Relaxed structures from a DFT study of an adlayer of atomic H on Si-terminated IrSi(011) (axes b < a < c)

They can include metastable forms and reference structures, such as a clean host or a free molecule. Learned potentials proposed many of the starting structures, and made any amorphous part.

A slab (H37Ir48Si48), relaxed in rev-vdW-DF2 with the first 48 atoms held:
133
Lattice="13.176 0 0 -5.5698 11.9409 0 0 0 22.5" pbc="T T F"
Si 6.923 2.416 6
Si -0.296 2.818 6
Si 2.237 5.401 6
Si 8.194 5.803 6
Si -2.449 8.386 6
Si 3.507 8.788 6
Si 6.04 11.371 6
Si -1.179 11.774 6
Ir 0.398 0.6 6.788
Ir 4.62 2.107 6.788
Ir 8.888 3.585 6.788
Ir -0.066 5.092 6.788
Ir 4.201 6.571 6.788
Ir 8.423 8.078 6.788
Ir -0.485 9.556 6.788
Ir 3.737 11.063 6.788
Ir 6.696 0.194 7.05
Ir 10.963 1.672 7.05
Ir 2.009 3.179 7.05
Ir 6.277 4.657 7.05
Ir -2.677 6.164 7.05
Ir 1.59 7.643 7.05
Ir 5.812 9.15 7.05
Ir -3.096 10.628 7.05
Si 2.703 0.961 7.837
Si 8.66 1.364 7.837
Si 11.193 3.947 7.837
Si 3.973 4.349 7.837
Si 6.506 6.932 7.837
Si -0.713 7.334 7.837
Si 1.82 9.917 7.837
Si 7.777 10.319 7.837
Si 12.434 0.724 8.916
Si 5.215 1.126 8.916
Si 7.747 3.709 8.916
Si 0.528 4.111 8.916
Si 3.061 6.694 8.916
Si 9.018 7.096 8.916
Si -1.625 9.68 8.916
Si 4.331 10.082 8.916
Ir 10.131 0.415 9.704
Ir 1.222 1.894 9.704
Ir 5.444 3.401 9.704
Ir 9.712 4.879 9.704
Ir 0.758 6.386 9.704
Ir 5.025 7.864 9.704
Ir -3.929 9.371 9.704
Ir 0.339 10.849 9.704
Ir 2.843 4.459 9.946
Ir 6.63 10.442 9.941
Ir -2.289 11.893 9.919
Ir 7.527 1.497 9.95
Ir -1.363 3.005 10.025
Ir 7.126 5.981 10.015
Ir -1.86 7.47 9.97
Ir 2.431 8.964 10.022
Si 3.524 2.212 10.619
Si -1.196 5.317 10.665
Si 7.326 8.272 10.709
Si 2.653 11.252 10.695
Si 9.465 2.665 10.806
Si 4.805 5.676 10.794
Si 0.086 8.64 10.821
Si -4.609 11.62 10.79
H 3.259 4.149 11.574
Si 6.155 2.51 11.833
Si 8.659 5.045 11.837
Si 1.377 5.49 11.844
Si 3.962 7.997 11.849
Si -3.267 8.448 11.803
Si 5.252 11.432 11.836
Si 0.162 2.038 11.86
Si -0.736 11.019 11.851
Ir 4.183 1.28 12.62
Ir 10.916 1.789 12.629
Ir 6.196 4.787 12.617
Ir 1.512 7.764 12.629
Ir -3.114 10.771 12.573
Ir 6.857 0.323 12.662
Ir 2.176 3.337 12.726
Ir -0.566 4.16 12.658
Ir 6.011 9.281 12.683
Ir -2.497 6.328 12.783
Ir 3.282 10.133 12.828
Ir 7.958 7.164 12.85
Ir 8.32 2.988 13.334
Ir 3.628 5.95 13.404
Ir 7.464 11.939 13.359
Ir -1.025 9.006 13.527
Si 9.079 0.606 13.634
Si -0.224 6.46 13.63
Si 8.241 9.579 13.624
Si 2.068 1.086 13.723
Si 4.453 3.462 13.654
Si 10.533 3.999 13.798
Si 5.752 7.121 13.803
H -2.354 7.613 13.832
Si 1.115 10.141 13.829
H 7.986 6.093 14.067
H 3.339 9.104 14.08
H -2.92 10.894 14.146
H 6.445 0.491 14.213
H 11.085 1.826 14.212
H -0.238 4.141 14.238
H 6.293 4.783 14.202
H 1.65 7.781 14.209
H 1.866 3.34 14.3
H 10.303 5.936 14.306
H 8.409 7.533 14.333
H 5.808 9.373 14.274
H 3.826 10.526 14.274
H 0.006 1.232 14.361
H 7.115 2.834 14.375
H 8.457 4.191 14.372
H 3.683 7.152 14.45
H -0.873 10.305 14.428
H 6.281 11.799 14.426
H 2.441 5.756 14.458
H 8.688 2.292 14.74
H -2.152 9.092 14.667
H 4.072 5.224 14.771
H 7.908 11.286 14.759
H -0.486 8.335 14.877
H 9.301 0.382 15.105
H 4.696 3.183 15.111
H -0.014 6.219 15.091
H 8.527 9.355 15.083
H 2.269 1.116 15.209
H 10.661 4.03 15.288
H 5.899 7.18 15.292
H 1.301 10.22 15.312
H 4.545 0.357 16.294
H -0.595 11.805 16.666

A slab (H37Ir48Si48), relaxed in rev-vdW-DF2 with the first 48 atoms held:
133
Lattice="13.176 0 0 -5.5698 11.9409 0 0 0 22.5" pbc="T T F"
Si 6.923 2.416 6
Si -0.296 2.818 6
Si 2.237 5.401 6
Si 8.194 5.803 6
Si -2.449 8.386 6
Si 3.507 8.788 6
Si 6.04 11.371 6
Si -1.179 11.774 6
Ir 0.398 0.6 6.788
Ir 4.62 2.107 6.788
Ir 8.888 3.585 6.788
Ir -0.066 5.092 6.788
Ir 4.201 6.571 6.788
Ir 8.423 8.078 6.788
Ir -0.485 9.556 6.788
Ir 3.737 11.063 6.788
Ir 6.696 0.194 7.05
Ir 10.963 1.672 7.05
Ir 2.009 3.179 7.05
Ir 6.277 4.657 7.05
Ir -2.677 6.164 7.05
Ir 1.59 7.643 7.05
Ir 5.812 9.15 7.05
Ir -3.096 10.628 7.05
Si 2.703 0.961 7.837
Si 8.66 1.364 7.837
Si 11.193 3.947 7.837
Si 3.973 4.349 7.837
Si 6.506 6.932 7.837
Si -0.713 7.334 7.837
Si 1.82 9.917 7.837
Si 7.777 10.319 7.837
Si 12.434 0.724 8.916
Si 5.215 1.126 8.916
Si 7.747 3.709 8.916
Si 0.528 4.111 8.916
Si 3.061 6.694 8.916
Si 9.018 7.096 8.916
Si -1.625 9.68 8.916
Si 4.331 10.082 8.916
Ir 10.131 0.415 9.704
Ir 1.222 1.894 9.704
Ir 5.444 3.401 9.704
Ir 9.712 4.879 9.704
Ir 0.758 6.386 9.704
Ir 5.025 7.864 9.704
Ir -3.929 9.371 9.704
Ir 0.339 10.849 9.704
Ir 7.509 1.477 9.938
Ir -1.865 7.445 9.938
Ir 3.316 0.021 10.007
Ir -1.373 2.998 10
Ir 2.827 4.473 9.96
Ir 7.124 5.996 10.008
Ir 2.435 8.975 10.013
Ir 6.624 10.426 9.951
Si 3.525 2.303 10.723
Si -1.175 5.276 10.717
Si 4.793 5.636 10.748
Si 7.341 8.276 10.739
Si 2.652 11.256 10.724
Si 9.447 2.67 10.776
Si 0.066 8.646 10.763
Si -4.609 11.624 10.784
Si 0.182 2.063 11.838
Si 6.139 2.478 11.817
Si 8.653 5.056 11.833
Si 1.345 5.388 11.791
Si 4.162 8.203 11.807
Si -3.235 8.447 11.816
Si -0.708 11.023 11.829
Si 5.281 11.44 11.825
H 2.906 6.886 12.009
Ir 10.889 1.799 12.567
Ir 6.201 4.801 12.567
Ir 1.473 7.723 12.564
Ir -3.151 10.764 12.567
Ir 6.902 0.332 12.689
Ir 2.223 3.339 12.727
Ir -2.479 6.298 12.695
Ir 6.071 9.356 12.783
Ir 4.186 1.208 12.857
Ir -0.524 4.171 12.876
Ir 7.996 7.189 12.877
Ir 3.284 10.152 12.883
Ir 8.302 2.991 13.333
Ir -1.047 8.956 13.336
Ir 13.019 0.026 13.371
Ir 3.659 5.986 13.466
Si 9.111 0.627 13.643
Si 4.439 3.609 13.647
Si -0.295 6.578 13.671
Si 8.282 9.598 13.683
Si 1.983 1.158 13.797
Si 10.438 4.125 13.781
Si 5.798 7.14 13.823
Si 1.076 10.115 13.788
H 4.251 0.195 14.129
H 11.019 1.827 14.149
H -0.468 3.159 14.145
H 6.355 4.839 14.147
H 8.045 6.163 14.138
H 1.63 7.752 14.146
H 3.315 9.086 14.104
H -3.002 10.823 14.146
H 6.692 0.404 14.281
H 4.708 1.57 14.321
H 2.001 3.394 14.317
H -0.004 4.552 14.335
H -2.699 6.365 14.285
H 8.525 7.556 14.337
H -0.072 1.258 14.382
H 7.099 2.821 14.373
H 8.362 4.203 14.366
H -2.255 8.79 14.371
H 5.841 9.417 14.374
H -1.004 10.173 14.363
H 3.786 10.514 14.352
H 6.256 11.837 14.426
H 2.464 5.805 14.514
H 3.705 7.223 14.475
H 8.723 2.314 14.732
H -0.635 8.291 14.742
H 4.152 5.33 14.833
H 7.891 11.295 14.766
H 9.363 0.425 15.112
H 4.72 3.387 15.108
H -0.042 6.38 15.139
H 8.569 9.385 15.143
H 2.118 1.177 15.288
H 10.544 4.165 15.274
H 5.938 7.167 15.313
H 1.18 10.146 15.282

A slab (H37Ir48Si48), relaxed in rev-vdW-DF2 with the first 48 atoms held:
133
Lattice="13.176 0 0 -5.5698 11.9409 0 0 0 22.5" pbc="T T F"
Si 6.923 2.416 6
Si -0.296 2.818 6
Si 2.237 5.401 6
Si 8.194 5.803 6
Si -2.449 8.386 6
Si 3.507 8.788 6
Si 6.04 11.371 6
Si -1.179 11.774 6
Ir 0.398 0.6 6.788
Ir 4.62 2.107 6.788
Ir 8.888 3.585 6.788
Ir -0.066 5.092 6.788
Ir 4.201 6.571 6.788
Ir 8.423 8.078 6.788
Ir -0.485 9.556 6.788
Ir 3.737 11.063 6.788
Ir 6.696 0.194 7.05
Ir 10.963 1.672 7.05
Ir 2.009 3.179 7.05
Ir 6.277 4.657 7.05
Ir -2.677 6.164 7.05
Ir 1.59 7.643 7.05
Ir 5.812 9.15 7.05
Ir -3.096 10.628 7.05
Si 2.703 0.961 7.837
Si 8.66 1.364 7.837
Si 11.193 3.947 7.837
Si 3.973 4.349 7.837
Si 6.506 6.932 7.837
Si -0.713 7.334 7.837
Si 1.82 9.917 7.837
Si 7.777 10.319 7.837
Si 12.434 0.724 8.916
Si 5.215 1.126 8.916
Si 7.747 3.709 8.916
Si 0.528 4.111 8.916
Si 3.061 6.694 8.916
Si 9.018 7.096 8.916
Si -1.625 9.68 8.916
Si 4.331 10.082 8.916
Ir 10.131 0.415 9.704
Ir 1.222 1.894 9.704
Ir 5.444 3.401 9.704
Ir 9.712 4.879 9.704
Ir 0.758 6.386 9.704
Ir 5.025 7.864 9.704
Ir -3.929 9.371 9.704
Ir 0.339 10.849 9.704
Ir 7.519 1.492 9.946
Ir 11.781 2.966 9.944
Ir 2.844 4.499 9.943
Ir 6.637 10.443 9.943
Ir 3.323 0.012 10.008
Ir -1.86 7.459 10.004
Ir 2.431 8.967 10.027
Ir 7.13 5.985 10.083
Si 3.518 2.319 10.637
Si -1.198 5.273 10.664
Si 7.325 8.284 10.702
Si 2.646 11.257 10.708
Si 9.46 2.661 10.778
Si 4.789 5.641 10.826
Si 0.095 8.627 10.831
Si -4.591 11.611 10.81
Si 0.131 2.042 11.83
Si 6.126 2.471 11.826
Si 8.677 5.013 11.811
Si 1.485 5.504 11.807
Si 3.961 8.019 11.818
Si -3.247 8.47 11.806
Si 5.269 11.422 11.817
Si -0.701 10.967 11.869
Ir 4.146 1.152 12.625
Ir 10.944 1.811 12.564
Ir 2.123 3.276 12.594
Ir -0.502 4.261 12.606
Ir 1.534 7.786 12.643
Ir -3.107 10.746 12.631
Ir 6.915 0.334 12.686
Ir 6.21 4.723 12.716
Ir 6.021 9.287 12.68
Ir 7.91 7.149 12.841
Ir 3.312 10.147 12.845
Ir -2.45 6.347 12.928
Ir 3.63 5.92 13.332
Ir 8.378 3.001 13.357
Ir 7.447 11.924 13.364
Si 9.13 0.62 13.621
Si 4.332 3.451 13.599
Ir -0.975 9.035 13.583
Si 8.251 9.565 13.626
Si 2.026 1.101 13.731
H 7.326 5.752 13.694
Si -0.109 6.387 13.654
Si 10.621 3.975 13.767
H 9.25 6.608 13.82
Si 5.657 7.185 13.779
H -2.266 7.737 13.868
Si 1.163 10.156 13.872
H 11.161 1.852 14.142
H 3.371 9.107 14.09
H 4.487 1.149 14.2
H 1.732 3.4 14.152
H 1.668 7.811 14.224
H -2.948 10.867 14.206
H 6.622 0.436 14.268
H 6.132 4.451 14.28
H 2.424 5.603 14.34
H 5.841 9.404 14.272
H 3.859 10.542 14.287
H -0.012 1.219 14.364
H 7.212 2.807 14.435
H 8.571 4.198 14.399
H 3.551 7.087 14.416
H 7.996 7.441 14.416
H -0.814 10.367 14.431
H 6.261 11.802 14.43
H -2.457 5.958 14.493
H 8.796 2.301 14.746
H 4.045 5.239 14.727
H -2.061 9.159 14.754
H 7.886 11.268 14.764
H -0.423 8.346 14.923
H 9.404 0.402 15.085
H 4.469 3.204 15.071
H 0.103 6.153 15.122
H 8.508 9.299 15.082
H 2.172 1.216 15.215
H 10.839 3.942 15.251
H 5.809 7.208 15.266
H 1.364 10.231 15.353
H 0.027 3.343 16.268
H 0.45 2.857 16.658

A slab (H37Ir48Si48), relaxed in rev-vdW-DF2 with the first 48 atoms held:
133
Lattice="13.176 0 0 -5.5698 11.9409 0 0 0 22.5" pbc="T T F"
Si 6.923 2.416 6
Si -0.296 2.818 6
Si 2.237 5.401 6
Si 8.194 5.803 6
Si -2.449 8.386 6
Si 3.507 8.788 6
Si 6.04 11.371 6
Si -1.179 11.774 6
Ir 0.398 0.6 6.788
Ir 4.62 2.107 6.788
Ir 8.888 3.585 6.788
Ir -0.066 5.092 6.788
Ir 4.201 6.571 6.788
Ir 8.423 8.078 6.788
Ir -0.485 9.556 6.788
Ir 3.737 11.063 6.788
Ir 6.696 0.194 7.05
Ir 10.963 1.672 7.05
Ir 2.009 3.179 7.05
Ir 6.277 4.657 7.05
Ir -2.677 6.164 7.05
Ir 1.59 7.643 7.05
Ir 5.812 9.15 7.05
Ir -3.096 10.628 7.05
Si 2.703 0.961 7.837
Si 8.66 1.364 7.837
Si 11.193 3.947 7.837
Si 3.973 4.349 7.837
Si 6.506 6.932 7.837
Si -0.713 7.334 7.837
Si 1.82 9.917 7.837
Si 7.777 10.319 7.837
Si 12.434 0.724 8.916
Si 5.215 1.126 8.916
Si 7.747 3.709 8.916
Si 0.528 4.111 8.916
Si 3.061 6.694 8.916
Si 9.018 7.096 8.916
Si -1.625 9.68 8.916
Si 4.331 10.082 8.916
Ir 10.131 0.415 9.704
Ir 1.222 1.894 9.704
Ir 5.444 3.401 9.704
Ir 9.712 4.879 9.704
Ir 0.758 6.386 9.704
Ir 5.025 7.864 9.704
Ir -3.929 9.371 9.704
Ir 0.339 10.849 9.704
Ir 7.517 1.505 9.932
Ir -1.373 2.969 9.922
Ir 6.626 10.444 9.929
Ir -2.294 11.893 9.924
Ir 2.846 4.47 9.957
Ir -1.862 7.444 9.968
Ir 2.425 8.963 10.027
Ir 7.124 5.984 10.072
Si 3.51 2.222 10.608
Si 9.518 2.65 10.653
Si -1.192 5.266 10.703
Si 7.316 8.29 10.691
Si 2.66 11.246 10.686
Si 0.077 8.621 10.844
Si -4.626 11.635 10.803
Si 4.806 5.67 10.862
H 3.236 4.148 11.592
Si 8.735 5.076 11.824
Si -3.256 8.43 11.804
Si -0.794 10.986 11.85
Si 5.248 11.408 11.837
Si 0.153 2.096 11.859
Si 6.046 2.548 11.859
Si 1.357 5.529 11.873
Si 3.937 8.012 11.856
Ir 10.973 1.769 12.535
Ir 6.779 0.295 12.552
Ir 4.126 1.277 12.612
Ir 8.349 2.879 12.645
Ir -3.129 10.748 12.561
Ir 2.112 3.361 12.729
Ir -0.585 4.269 12.694
Ir 1.524 7.785 12.659
Ir 5.975 9.256 12.657
Ir 6.255 4.751 12.802
Ir -2.508 6.359 12.845
Ir 7.937 7.149 12.759
Ir 3.277 10.196 12.87
Ir 7.469 11.895 13.327
Ir 3.63 5.939 13.424
Si 9.011 0.72 13.538
Ir -1.03 8.988 13.546
Si 10.324 3.944 13.596
H 7.56 5.664 13.647
Si 8.233 9.512 13.6
Si 2.019 1.096 13.718
Si 4.391 3.449 13.711
Si -0.213 6.44 13.697
Si 5.738 7.113 13.805
Si 1.09 10.179 13.83
H -2.438 7.639 13.89
H 6.465 0.621 14.097
H 11.077 1.849 14.123
H 3.336 9.172 14.127
H -2.946 10.882 14.135
H 1.652 7.808 14.24
H 5.793 9.368 14.247
H 1.679 3.417 14.275
H 6.399 4.271 14.328
H 8.333 7.338 14.294
H 3.795 10.722 14.291
H -0.028 1.164 14.361
H 10.299 5.981 14.359
H 3.696 7.164 14.447
H -0.889 10.294 14.44
H 6.258 11.784 14.363
H 2.438 5.753 14.476
H -2.154 9.09 14.688
H 7.883 11.216 14.724
H 4.046 5.252 14.816
H -0.489 8.327 14.902
H 9.076 0.739 15.039
H 10.225 3.921 15.095
H 8.512 9.273 15.054
H 2.221 1.129 15.203
H 4.529 3.146 15.172
H 0.043 6.195 15.157
H 5.937 7.189 15.284
H 1.246 10.332 15.31
H -0.313 3.298 16.037
H 7.578 2.772 16.183
H 4.509 0.402 16.273
H -0.113 2.814 16.578
H -0.575 11.883 16.618
H 7.049 2.723 16.716
